Relaxed point defects in ZnMg3InGa7Te16 (P-4)

Each is one defect in a periodic cell, named by the atoms that it adds and removes. Nearby atoms may have rearranged, and its site needn't be the most stable one. Unless it was free, the lattice is the bulk crystal's, which may come from another functional.

Mg in place of one In atom (Ga28In3Mg13Te64Zn4, charge -1), relaxed in r2SCAN:
112
Lattice="8.7553 8.7553 -11.9466 8.7553 -8.7553 -11.9466 -8.7553 8.7553 -11.9466" pbc="T T T"
Te 8.844 6.598 -31.564
Ga 4.383 4.392 -29.868
Mg 8.771 4.418 -29.904
Ga 13.117 4.382 -29.868
Mg 8.75 8.754 -29.865
Mg 4.417 8.742 -29.823
Te 11.041 4.318 -28.229
Te 6.481 4.424 -28.248
Te 6.595 8.654 -28.163
Ga 6.536 10.892 -26.869
Ga 6.555 2.177 -26.844
Ga 15.307 2.177 -26.83
Ga 2.207 6.584 -26.825
Te 4.3 2.102 -25.486
Te 13.046 2.095 -25.483
Te 8.708 6.535 -25.453
Te 4.468 6.647 -25.484
Te 4.287 10.868 -25.483
Te 8.809 2.221 -25.438
Zn 0 0.001 -23.87
Ga 4.361 0.005 -23.889
Zn 8.755 0.001 -23.891
Ga 0.001 4.379 -23.876
Mg 4.375 4.378 -23.888
Ga 8.758 4.392 -23.897
Ga 4.373 8.76 -23.915
Ga -0.001 13.132 -23.878
Te 6.534 8.807 -22.356
Te 2.22 -0.052 -22.326
Te 10.976 -0.06 -22.342
Te 15.29 0.047 -22.327
Te 6.533 0.055 -22.346
Te 6.662 4.281 -22.298
Te 2.105 4.472 -22.303
Te 10.853 4.461 -22.299
Te 2.222 8.696 -22.343
Te 2.104 13.231 -22.301
Ga 6.576 6.55 -20.96
Ga 2.173 10.965 -20.963
Ga 2.138 2.218 -20.919
Ga 10.934 2.201 -20.946
Ga -2.139 15.288 -20.92
Te 8.861 -2.186 -19.642
Te -0.09 2.155 -19.618
Te 8.65 2.185 -19.641
Te 0.1 6.561 -19.641
Te 8.856 6.564 -19.643
Te -0.098 10.949 -19.642
Te 4.336 -2.272 -19.535
Te 13.083 -2.283 -19.548
Te 4.429 2.282 -19.549
Te 13.174 2.27 -19.537
Te 4.338 6.475 -19.535
Te 4.421 11.038 -19.545
Mg -0.012 4.333 -17.959
Mg 4.336 0.013 -17.877
In 8.752 0 -17.915
Ga -4.364 4.373 -17.923
Ga 4.372 4.364 -17.922
Mg 8.75 4.374 -17.925
Mg -4.372 8.749 -17.908
In 0 8.756 -17.937
Mg 4.375 8.76 -17.907
Te 11.043 -4.427 -16.287
Te 6.471 -4.334 -16.303
Te 2.275 4.329 -16.298
Te 11.04 4.332 -16.299
Te -2.286 4.432 -16.288
Te 6.467 4.425 -16.291
Te 6.567 -0.111 -16.193
Te 2.155 0.097 -16.221
Te 10.938 0.107 -16.196
Te -2.177 8.638 -16.193
Te 6.573 8.643 -16.191
Te 2.177 8.871 -16.196
Ga 2.216 -2.137 -14.921
Ga 6.545 2.171 -14.881
Ga -6.551 6.58 -14.882
Ga 2.202 6.579 -14.896
Te 8.807 -6.537 -13.487
Te 8.7 -2.221 -13.49
Te 4.467 -2.112 -13.537
Te 4.284 2.108 -13.539
Te 0.046 2.222 -13.51
Te 8.809 2.222 -13.494
Te -0.051 6.536 -13.49
Te 8.706 6.538 -13.484
Te -4.288 6.662 -13.537
Te 4.457 6.655 -13.538
Zn -0.001 0.001 -11.972
Ga 4.378 -0.003 -11.969
Ga -0.003 4.365 -11.952
Mg 4.382 -4.376 -11.946
Zn 8.754 0.001 -11.945
Mg -4.377 4.375 -11.946
Mg 4.382 4.374 -11.943
Ga 4.393 8.752 -11.941
Te 2.218 -0.056 -10.406
Te 6.53 0.057 -10.399
Te 6.649 4.278 -10.357
Te 2.093 4.472 -10.354
Te 6.652 -4.48 -10.35
Te -2.097 4.29 -10.349
Ga 6.582 -2.211 -9.016
Ga 2.178 2.204 -9.014
Ga -2.18 6.553 -8.998
Te -0.102 2.191 -7.698
Te 4.335 -2.283 -7.599
Te 4.417 2.281 -7.589
In -0.001 0.001 -5.98
Mg 0.009 4.38 -5.979
Te 2.183 0.109 -4.249
